Relaxed point defects in MgHf4Nb6Sn4C8 (P2/m)

Each is one defect in a periodic cell, named by the atoms that it adds and removes. Nearby atoms may have rearranged, and its site needn't be the most stable one. Unless it was free, the lattice is the bulk crystal's, which may come from another functional.

One interstitial He atom (C32HeHf16Mg4Nb24Sn16), relaxed in r2SCAN with the lattice free:
93
Lattice="5.5777 6.4463 -0.0036 0 12.8926 0 11.0145 19.3389 19.8805" pbc="T T T"
Sn 1.777 3.22 2.373
Sn 1.777 6.479 2.373
Sn 4.592 8.058 2.37
Sn 1.809 9.681 2.361
Sn 4.595 11.296 2.376
Sn 1.809 12.91 2.361
Sn 4.592 14.533 2.37
Sn 4.627 17.742 2.387
Nb 3.64 9.682 4.75
Nb 6.452 11.296 4.737
Nb 3.64 12.91 4.75
Nb 6.452 14.521 4.738
Nb 6.456 17.742 4.738
Nb 6.452 20.963 4.738
Nb 3.638 6.461 4.75
Nb 3.638 16.13 4.75
C 5.519 9.683 5.916
C 5.519 12.908 5.916
C 8.292 14.519 5.92
C 5.518 16.133 5.916
C 8.296 17.742 5.919
C 5.518 19.351 5.916
C 8.292 20.965 5.92
C 8.293 24.188 5.918
Nb 7.369 12.908 7.24
Nb 7.37 16.13 7.24
Nb 7.37 19.354 7.24
Nb 7.369 22.576 7.24
Hf 4.58 8.072 7.261
Hf 4.581 11.296 7.261
Hf 4.58 14.519 7.261
Hf 4.58 17.742 7.261
C 6.458 11.296 8.57
C 6.458 14.519 8.571
C 9.21 16.13 8.587
C 6.458 17.742 8.57
C 9.21 19.354 8.587
C 6.458 20.965 8.571
C 9.209 22.577 8.587
C 9.209 25.8 8.587
Hf 5.51 9.684 9.932
Hf 5.51 12.908 9.932
Hf 8.299 14.519 9.93
Hf 5.51 16.13 9.932
Hf 8.299 17.742 9.93
Hf 5.51 19.354 9.932
Hf 8.299 20.965 9.93
Hf 8.298 24.188 9.931
C 7.387 12.907 11.273
C 7.388 16.131 11.273
C 10.139 17.742 11.29
C 7.388 19.354 11.273
C 10.14 20.965 11.29
C 7.387 22.577 11.273
C 10.139 24.188 11.29
C 10.14 27.411 11.29
Nb 9.228 16.13 12.621
Nb 9.228 19.354 12.621
Hf 12.017 20.965 12.599
Nb 9.228 22.576 12.62
Hf 12.017 24.188 12.599
Nb 9.228 25.8 12.62
Hf 12.017 27.411 12.599
Hf 12.016 30.635 12.599
C 8.305 14.519 13.94
C 8.305 17.742 13.942
C 11.078 19.354 13.944
C 8.305 20.965 13.94
C 11.079 22.579 13.944
C 8.301 24.188 13.941
C 11.079 25.797 13.944
C 11.078 29.022 13.944
Nb 10.145 17.742 15.123
Nb 10.145 20.968 15.122
Nb 12.959 22.577 15.11
Nb 10.141 24.188 15.123
Nb 12.959 25.8 15.11
Nb 10.145 27.409 15.122
Nb 12.958 29.021 15.111
Nb 12.958 32.248 15.111
Sn 12.005 20.979 17.491
Sn 11.97 24.188 17.473
Sn 14.821 25.818 17.488
Sn 12.005 27.397 17.491
Sn 14.788 29.02 17.5
Sn 12.002 30.635 17.485
Sn 14.788 32.249 17.5
Sn 14.821 35.451 17.488
He 13.806 24.188 19.87
Mg 11.066 29.017 19.868
Mg 16.546 29.017 19.873
Mg 11.066 32.252 19.868
Mg 16.546 32.252 19.873
